Relaxed structures: Amm2 KNbO3(010) on P21/m In6S7(100)

3 cells of KNbO3(010) on 1 of In6S7(100), with [100] along [010]; the film is strained by +0.6% and −2.0% in the plane and +1.4% along its normal. The learned potential PET-MAD placed the film on the substrate, for up to three pairs of terminations. DFT then relaxed up to 6 Å on each side of the interface, with the rest of the substrate held and the rest of the film rigid, and the same atoms of each slab alone.

The interface (36 In, 21 K, 21 Nb, 63 O and 42 S atoms), relaxed in r2SCAN+rVV10:
183
Lattice="3.8858 0 0 0 17.2124 0 0 0 60.48" pbc="T T F"
In 1.604 8.182 6.519
S 2.642 5.654 6.757
S 2.95 14.439 7.202
In 0.734 5.016 8.245
In 2.924 12.444 8.451
S 2.963 9.79 8.578
S 1.01 0.207 8.956
In 2.95 15.823 9.301
S 3.119 3.475 9.574
S 0.984 12.449 10.016
S 1.001 6.647 10.121
In 1.03 9.939 10.313
In 0.937 1.861 10.889
In 2.936 5.43 11.407
In 2.915 14.412 11.755
S 2.914 0.894 12.212
S 2.914 11.964 12.643
S 0.971 4.009 12.68
In 0.971 8.779 12.802
S 2.914 7.221 13.332
S 0.971 14.934 13.364
In 2.914 2.609 14.09
In 0.971 12.507 14.342
S 0.971 9.977 15.128
S 0.971 1.334 15.309
In 2.914 16.22 15.359
In 0.971 6.644 15.911
S 2.914 4.317 15.961
S 2.914 12.887 16.142
In 2.914 10.357 16.928
In 0.971 3.042 17.18
S 2.914 7.931 17.906
S 0.971 15.643 17.938
In 2.914 14.085 18.468
S 2.914 1.643 18.59
S 0.971 10.9 18.627
S 0.971 4.757 19.058
In 0.971 8.52 19.504
In 0.971 0.131 19.898
In 2.914 3.636 20.305
In 2.914 12.46 20.699
S 2.914 16.223 21.145
S 0.971 2.125 21.613
S 2.914 10.08 21.576
In 0.971 6.895 21.735
S 2.914 5.337 22.265
S 0.971 13.05 22.297
In 2.914 0.725 23.023
In 0.971 10.623 23.275
S 0.971 8.093 24.061
S 0.971 16.663 24.242
In 2.914 14.336 24.292
In 0.971 4.76 24.844
S 2.914 2.433 24.894
S 2.914 11.003 25.075
In 2.914 8.473 25.861
In 0.971 1.159 26.114
S 2.914 6.047 26.84
S 0.971 13.759 26.872
In 2.914 12.201 27.401
S 2.914 16.972 27.523
S 0.971 9.016 27.56
S 0.972 3.044 27.788
In 0.971 6.523 28.485
In 0.972 15.494 28.857
In 2.915 1.99 29.038
In 2.914 10.492 29.588
S 0.971 0.451 30.266
S 2.915 8.091 30.438
S 2.914 14.648 30.397
In 0.972 4.875 30.797
S 2.915 3.299 31.178
S 0.972 10.936 31.219
In 2.915 16.825 31.894
In 0.972 8.399 32.059
In 2.914 12.842 32.698
S 0.972 6.091 32.971
S 0.973 16.886 33.49
O 0.972 13.68 34.009
O 0.972 2.935 34.115
O 0.972 8.834 34.158
K 2.915 4.49 34.879
O 2.916 1.311 35.431
Nb 0.973 1.736 35.384
O 2.915 7.177 35.432
K 2.915 10.102 35.381
Nb 0.972 7.443 35.456
K 2.916 15.842 35.545
O 2.915 12.688 35.631
Nb 0.972 13.034 35.714
O 0.972 5.724 36.736
O 0.972 11.333 36.843
O 0.973 2.894 36.902
O 0.972 8.575 36.908
O 0.972 14.405 36.903
O 0.973 17.192 36.954
Nb 0.972 4.513 38.201
K 2.915 1.598 38.287
O 2.916 4.312 38.299
K 2.915 7.224 38.309
O 2.915 9.969 38.331
Nb 0.972 10.183 38.366
K 2.915 13.022 38.43
O 2.915 15.708 38.375
Nb 0.973 16.041 38.364
O 0.973 5.793 39.633
O 0.973 11.482 39.693
O 0.973 0.022 39.777
O 0.973 2.894 39.798
O 0.973 8.647 39.792
O 0.973 14.333 39.795
O 2.916 1.357 41.188
Nb 0.972 1.649 41.189
K 2.915 4.397 41.19
O 2.916 7.095 41.188
Nb 0.972 7.386 41.189
K 2.915 10.135 41.19
O 2.916 12.832 41.188
Nb 0.972 13.123 41.189
K 2.915 15.872 41.19
O 0.973 2.844 42.609
O 0.973 8.581 42.609
O 0.973 14.319 42.609
O 0.972 5.719 42.654
O 0.972 11.456 42.654
O 0.972 17.194 42.654
K 2.915 1.529 44.071
O 2.916 4.226 44.069
Nb 0.972 4.517 44.07
K 2.915 7.266 44.071
O 2.916 9.964 44.069
Nb 0.972 10.255 44.07
K 2.915 13.004 44.071
O 2.916 15.701 44.069
Nb 0.972 15.992 44.07
O 0.972 2.85 45.535
O 0.973 5.712 45.49
O 0.972 8.587 45.535
O 0.973 11.45 45.49
O 0.972 14.325 45.535
O 0.973 17.187 45.49
O 2.916 1.357 46.949
O 2.916 7.095 46.949
O 2.916 12.832 46.949
Nb 0.972 1.649 46.951
K 2.915 4.397 46.951
Nb 0.972 7.386 46.951
K 2.915 10.135 46.951
Nb 0.972 13.123 46.951
K 2.915 15.872 46.951
O 0.973 2.844 48.371
O 0.972 5.719 48.416
O 0.973 8.581 48.371
O 0.972 11.456 48.416
O 0.973 14.319 48.371
O 0.972 17.194 48.416
K 2.914 1.502 49.784
O 2.915 4.231 49.801
Nb 0.97 4.499 49.833
K 2.914 7.24 49.784
O 2.915 9.969 49.801
Nb 0.97 10.237 49.833
K 2.914 12.977 49.784
O 2.915 15.706 49.801
Nb 0.97 15.974 49.833
O 0.972 2.819 51.184
O 0.972 8.557 51.184
O 0.972 14.294 51.184
O 0.973 5.611 51.324
O 0.973 11.348 51.324
O 0.973 17.086 51.324
Nb 0.971 1.682 52.613
Nb 0.971 7.419 52.613
Nb 0.971 13.157 52.613
O 2.916 1.222 52.742
O 2.916 6.96 52.742
O 2.916 12.697 52.742
K 2.917 4.367 52.984
K 2.917 10.104 52.984
K 2.917 15.841 52.984
O 0.975 2.828 53.956
O 0.975 8.565 53.956
O 0.975 14.303 53.956

The strained slab of Amm2 KNbO3(010) alone (21 K, 21 Nb and 63 O atoms), relaxed in r2SCAN+rVV10:
105
Lattice="3.8858 0 0 0 17.2124 0 0 0 33.6" pbc="T T F"
O 2.897 0.093 6.923
O 2.897 5.831 6.923
O 2.897 11.568 6.923
K 0.954 1.617 7.884
K 0.954 7.355 7.884
K 0.954 13.092 7.884
O 0.954 4.212 8.113
O 0.954 9.95 8.113
O 0.954 15.687 8.113
Nb 2.897 4.681 8.261
Nb 2.897 10.418 8.261
Nb 2.897 16.156 8.261
O 2.897 2.855 9.524
O 2.897 8.592 9.524
O 2.897 14.33 9.524
O 2.897 0.068 9.701
O 2.897 5.806 9.701
O 2.897 11.543 9.701
Nb 2.896 1.763 11.032
Nb 2.896 7.501 11.032
Nb 2.896 13.238 11.032
O 0.954 1.497 11.067
K 0.953 4.519 11.089
O 0.954 7.234 11.067
K 0.953 10.256 11.089
O 0.954 12.972 11.067
K 0.953 15.994 11.089
O 2.897 3.034 12.406
O 2.897 8.772 12.406
O 2.897 14.509 12.406
O 2.897 0.152 12.535
O 2.897 5.889 12.535
O 2.897 11.627 12.535
K 0.953 1.658 13.919
O 0.954 4.356 13.918
Nb 2.896 4.647 13.919
K 0.953 7.396 13.919
O 0.954 10.093 13.918
Nb 2.896 10.384 13.919
K 0.953 13.133 13.919
O 0.954 15.831 13.918
Nb 2.896 16.122 13.919
O 2.897 0.104 15.339
O 2.897 5.842 15.339
O 2.897 11.579 15.339
O 2.896 2.979 15.384
O 2.896 8.717 15.384
O 2.896 14.454 15.384
O 0.954 1.487 16.798
Nb 2.896 1.778 16.8
K 0.953 4.527 16.8
O 0.954 7.224 16.798
Nb 2.896 7.515 16.8
K 0.953 10.264 16.8
O 0.954 12.962 16.798
Nb 2.896 13.253 16.8
K 0.953 16.002 16.8
O 2.897 2.973 18.22
O 2.897 8.71 18.22
O 2.897 14.448 18.22
O 2.896 0.111 18.265
O 2.896 5.848 18.265
O 2.896 11.586 18.265
K 0.953 1.658 19.681
O 0.954 4.356 19.679
Nb 2.896 4.647 19.681
K 0.953 7.396 19.681
O 0.954 10.093 19.679
Nb 2.896 10.384 19.681
K 0.953 13.133 19.681
O 0.954 15.831 19.679
Nb 2.896 16.122 19.681
O 2.897 0.104 21.101
O 2.896 2.979 21.146
O 2.897 5.842 21.101
O 2.896 8.717 21.146
O 2.897 11.579 21.101
O 2.896 14.454 21.146
O 0.954 1.492 22.531
K 0.953 4.5 22.514
O 0.954 7.229 22.531
K 0.953 10.238 22.514
O 0.954 12.967 22.531
K 0.953 15.975 22.514
Nb 2.894 1.76 22.563
Nb 2.894 7.497 22.563
Nb 2.894 13.235 22.563
O 2.896 0.08 23.913
O 2.896 5.817 23.913
O 2.896 11.555 23.913
O 2.897 2.872 24.054
O 2.897 8.609 24.054
O 2.897 14.347 24.054
Nb 2.895 4.68 25.343
Nb 2.895 10.417 25.343
Nb 2.895 16.155 25.343
O 0.955 4.221 25.472
O 0.955 9.958 25.472
O 0.955 15.696 25.472
K 0.955 1.627 25.713
K 0.955 7.365 25.713
K 0.955 13.102 25.713
O 2.899 0.089 26.686
O 2.899 5.826 26.686
O 2.899 11.563 26.686

The interface (36 In, 21 K, 21 Nb, 63 O and 42 S atoms), relaxed in r2SCAN+rVV10:
183
Lattice="3.8858 0 0 0 17.2124 0 0 0 61.44" pbc="T T F"
S 0.864 11.903 6.905
S 2.322 5.773 7.164
In 0.778 9.01 7.214
In 2.818 12.104 8.487
In 0.373 5.335 8.556
S 1.019 0.325 9.474
S 2.854 9.769 9.574
S 3.065 3.527 10.096
S 0.969 12.912 10.273
S 0.85 6.712 10.634
In 2.962 16.423 10.578
In 0.907 10.511 11.129
In 0.986 2.16 11.345
In 2.806 5.522 11.808
In 2.893 14.264 12.213
S 2.914 0.894 12.689
S 2.914 11.964 13.12
S 0.971 4.009 13.157
In 0.971 8.779 13.279
S 2.914 7.221 13.809
S 0.971 14.934 13.841
In 2.914 2.609 14.567
In 0.971 12.507 14.819
S 0.971 9.977 15.605
S 0.971 1.334 15.786
In 2.914 16.22 15.836
S 2.914 4.317 16.438
In 0.971 6.644 16.388
S 2.914 12.887 16.619
In 2.914 10.357 17.405
In 0.971 3.042 17.658
S 2.914 7.931 18.384
S 0.971 15.643 18.416
In 2.914 14.085 18.945
S 2.914 1.643 19.067
S 0.971 10.9 19.104
S 0.971 4.757 19.535
In 0.971 8.52 19.982
In 0.971 0.131 20.375
In 2.914 3.636 20.783
In 2.914 12.46 21.176
S 2.914 16.223 21.622
S 0.971 2.125 22.09
S 2.914 10.08 22.053
In 0.971 6.895 22.213
S 2.914 5.337 22.742
S 0.971 13.05 22.774
In 2.914 0.725 23.5
In 0.971 10.623 23.752
S 0.971 8.093 24.539
S 0.971 16.663 24.719
In 2.914 14.336 24.769
In 0.971 4.76 25.322
S 2.914 2.433 25.372
S 2.914 11.003 25.552
In 2.914 8.473 26.339
In 0.971 1.159 26.591
S 2.914 6.047 27.317
S 0.971 13.759 27.349
In 2.914 12.201 27.878
S 0.971 9.016 28.038
S 2.914 16.972 28.001
S 0.971 2.795 28.702
In 0.971 6.591 28.97
In 0.969 15.42 29.334
In 2.909 10.261 29.78
In 2.913 1.555 29.91
S 2.912 14.19 30.436
In 0.971 4.492 30.816
S 2.912 7.954 30.832
S 0.969 0.119 31.257
S 0.967 11.09 31.574
S 2.914 3.299 31.906
In 0.963 8.738 32.526
In 2.911 16.038 32.64
In 2.909 12.631 32.786
S 0.968 14.325 33.431
S 2.904 8.653 34.11
O 2.899 5.554 34.718
O 2.901 16.962 34.651
O 2.902 11.755 34.801
K 0.956 1.531 35.643
K 0.958 7.282 36.004
O 0.956 4.141 36.12
O 0.958 10.092 36.087
Nb 2.9 10.423 36.069
Nb 2.9 4.61 36.188
K 0.957 13.064 36.17
O 0.956 15.754 36.254
Nb 2.898 16.037 36.272
O 2.899 2.811 37.431
O 2.899 0.112 37.535
O 2.899 5.87 37.549
O 2.9 8.706 37.514
O 2.9 14.362 37.478
O 2.9 11.559 37.568
Nb 2.9 7.521 38.943
O 0.956 1.471 39
Nb 2.899 1.757 38.952
K 0.956 4.535 38.99
O 0.957 7.245 38.969
K 0.957 10.249 38.951
O 0.957 12.985 38.967
Nb 2.9 13.176 38.998
K 0.956 15.982 39.034
O 2.899 3.028 40.315
O 2.899 8.763 40.349
O 2.899 14.475 40.343
O 2.899 0.123 40.431
O 2.899 5.877 40.446
O 2.899 11.634 40.432
K 0.956 1.646 41.832
O 0.957 4.344 41.83
Nb 2.898 4.635 41.832
K 0.956 7.384 41.832
O 0.957 10.082 41.83
Nb 2.898 10.373 41.832
K 0.956 13.121 41.832
O 0.957 15.819 41.83
Nb 2.898 16.11 41.832
O 2.899 0.093 43.252
O 2.899 2.968 43.297
O 2.899 5.83 43.252
O 2.899 8.705 43.297
O 2.899 11.568 43.252
O 2.899 14.443 43.297
O 0.957 1.475 44.711
Nb 2.898 1.766 44.713
K 0.956 4.515 44.713
O 0.957 7.213 44.711
Nb 2.898 7.504 44.713
K 0.956 10.253 44.713
O 0.957 12.95 44.711
Nb 2.898 13.241 44.713
K 0.956 15.99 44.713
O 2.899 2.961 46.133
O 2.899 8.699 46.133
O 2.899 14.436 46.133
O 2.899 0.099 46.178
O 2.899 5.837 46.178
O 2.899 11.574 46.178
K 0.956 1.646 47.594
O 0.957 4.344 47.592
Nb 2.898 4.635 47.594
K 0.956 7.384 47.594
O 0.957 10.082 47.592
Nb 2.898 10.373 47.594
K 0.956 13.121 47.594
O 0.957 15.819 47.592
Nb 2.898 16.11 47.594
O 2.899 0.093 49.014
O 2.899 5.83 49.014
O 2.899 11.568 49.014
O 2.899 2.968 49.059
O 2.899 8.705 49.059
O 2.899 14.443 49.059
O 0.956 1.48 50.444
K 0.955 4.489 50.427
O 0.956 7.218 50.444
K 0.955 10.226 50.427
O 0.956 12.955 50.444
K 0.955 15.964 50.427
Nb 2.897 1.748 50.476
Nb 2.897 7.486 50.476
Nb 2.897 13.223 50.476
O 2.898 0.068 51.826
O 2.898 5.806 51.826
O 2.898 11.543 51.826
O 2.9 2.86 51.967
O 2.9 8.597 51.967
O 2.9 14.335 51.967
Nb 2.897 4.668 53.255
Nb 2.897 10.406 53.255
Nb 2.897 16.143 53.255
O 0.957 4.209 53.385
O 0.957 9.947 53.385
O 0.957 15.684 53.385
K 0.958 1.616 53.626
K 0.958 7.353 53.626
K 0.958 13.091 53.626
O 2.901 0.077 54.599
O 2.901 5.814 54.599
O 2.901 11.552 54.599

The interface (36 In, 21 K, 21 Nb, 63 O and 42 S atoms), relaxed in r2SCAN+rVV10:
183
Lattice="3.8858 0 0 0 17.2124 0 0 0 61.44" pbc="T T F"
S 2.257 5.088 6.892
In 2.748 1.835 7.403
S 2.956 14.369 7.509
In 0.33 5.202 8.364
In 2.922 12.339 8.766
S 2.922 9.79 8.905
S 1.029 0.164 9.271
In 2.953 15.68 9.607
S 3.18 3.328 9.881
S 0.981 12.489 10.344
S 0.859 6.584 10.369
In 0.978 9.935 10.574
In 0.981 1.917 11.226
In 2.839 5.446 11.709
In 2.917 14.372 12.083
S 2.914 0.894 12.509
S 2.914 11.964 12.94
S 0.971 4.009 12.977
In 0.971 8.779 13.099
S 2.914 7.221 13.629
S 0.971 14.934 13.661
In 2.914 2.609 14.386
In 0.971 12.507 14.639
S 0.971 9.977 15.425
S 0.971 1.334 15.606
In 2.914 16.22 15.656
In 0.971 6.644 16.208
S 2.914 4.317 16.258
S 2.914 12.887 16.439
In 2.914 10.357 17.225
In 0.971 3.042 17.477
S 2.914 7.931 18.203
S 0.971 15.643 18.235
In 2.914 14.085 18.765
S 2.914 1.643 18.887
S 0.971 10.9 18.924
S 0.971 4.757 19.355
In 0.971 8.52 19.801
In 0.971 0.131 20.195
In 2.914 3.636 20.602
In 2.914 12.46 20.996
S 2.914 16.223 21.442
S 0.971 2.125 21.91
S 2.914 10.08 21.873
In 0.971 6.895 22.032
S 2.914 5.337 22.562
S 0.971 13.05 22.594
In 2.914 0.725 23.32
In 0.971 10.623 23.572
S 0.971 8.093 24.358
S 0.971 16.663 24.539
In 2.914 14.336 24.589
In 0.971 4.76 25.141
S 2.914 2.433 25.191
S 2.914 11.003 25.372
In 2.914 8.473 26.158
In 0.971 1.159 26.41
S 2.914 6.047 27.136
S 0.971 13.759 27.168
In 2.914 12.201 27.698
S 2.914 16.972 27.82
S 0.971 9.016 27.857
S 0.869 2.754 28.461
In 0.971 6.643 28.749
In 1.04 15.484 29.081
In 2.803 1.674 29.675
In 2.957 10.787 29.984
S 2.98 14.201 30.17
S 2.899 8.42 30.786
S 1.372 0.024 31.121
In 0.885 5.487 31.317
S 1.025 11.392 31.493
S 2.854 3.616 31.584
In 0.943 9.039 32.386
In 2.401 15.117 32.386
In 0.856 2.289 33.208
S 0.85 6.82 33.401
S 0.484 14.013 33.502
O 0.727 9.96 34.398
O 0.73 4.186 34.593
O 0.727 16.604 34.881
K 2.616 11.998 35.427
K 2.713 6.072 35.643
O 2.618 14.767 35.93
Nb 0.696 15.19 35.948
K 2.662 0.562 36.031
O 2.661 8.76 35.994
Nb 0.71 9.138 36.046
O 2.67 3.108 36.208
Nb 0.729 3.434 36.233
O 0.71 10.493 37.26
O 0.692 13.281 37.324
O 0.718 1.748 37.44
O 0.719 7.526 37.386
O 0.723 4.777 37.47
O 0.683 16.169 37.566
O 2.645 11.82 38.811
Nb 0.7 12.144 38.765
K 2.64 14.848 38.83
O 2.648 0.374 38.936
Nb 0.707 0.57 38.917
O 2.66 6.114 38.904
Nb 0.714 6.375 38.871
K 2.652 9.158 38.875
K 2.657 3.384 38.969
O 0.713 7.621 40.249
O 0.704 13.368 40.184
O 0.706 1.873 40.279
O 0.712 4.745 40.34
O 0.706 10.454 40.322
O 0.708 16.232 40.367
K 2.651 0.513 41.735
O 2.651 3.211 41.733
Nb 0.708 3.502 41.735
K 2.651 6.251 41.735
O 2.651 8.948 41.733
Nb 0.708 9.239 41.735
K 2.651 11.988 41.735
O 2.651 14.686 41.733
Nb 0.708 14.977 41.735
O 0.708 1.835 43.2
O 0.708 4.697 43.155
O 0.708 7.572 43.2
O 0.708 10.434 43.155
O 0.708 13.309 43.2
O 0.708 16.172 43.155
O 2.651 0.342 44.614
Nb 0.708 0.633 44.616
K 2.651 3.382 44.616
O 2.651 6.08 44.614
Nb 0.708 6.371 44.616
K 2.651 9.119 44.616
O 2.651 11.817 44.614
Nb 0.708 12.108 44.616
K 2.651 14.857 44.616
O 0.708 1.828 46.036
O 0.708 7.566 46.036
O 0.708 13.303 46.036
O 0.708 4.703 46.081
O 0.708 10.441 46.081
O 0.708 16.178 46.081
K 2.651 0.513 47.497
O 2.651 3.211 47.495
Nb 0.708 3.502 47.497
K 2.651 6.251 47.497
O 2.651 8.948 47.495
Nb 0.708 9.239 47.497
K 2.651 11.988 47.497
O 2.651 14.686 47.495
Nb 0.708 14.977 47.497
O 0.708 4.697 48.917
O 0.708 10.434 48.917
O 0.708 16.172 48.917
O 0.708 1.835 48.962
O 0.708 7.572 48.962
O 0.708 13.309 48.962
O 2.651 0.347 50.347
K 2.65 3.356 50.329
O 2.651 6.085 50.347
K 2.65 9.093 50.329
O 2.651 11.822 50.347
K 2.65 14.831 50.329
Nb 0.706 0.615 50.379
Nb 0.706 6.353 50.379
Nb 0.706 12.09 50.379
O 0.707 4.672 51.729
O 0.707 10.41 51.729
O 0.707 16.147 51.729
O 0.709 1.727 51.869
O 0.709 7.464 51.869
O 0.709 13.202 51.869
Nb 0.706 3.535 53.158
Nb 0.706 9.273 53.158
Nb 0.706 15.01 53.158
O 2.652 3.076 53.288
O 2.652 8.813 53.288
O 2.652 14.551 53.288
K 2.652 0.482 53.529
K 2.652 6.22 53.529
K 2.652 11.957 53.529
O 0.71 4.681 54.502
O 0.71 10.419 54.502
O 0.71 16.156 54.502
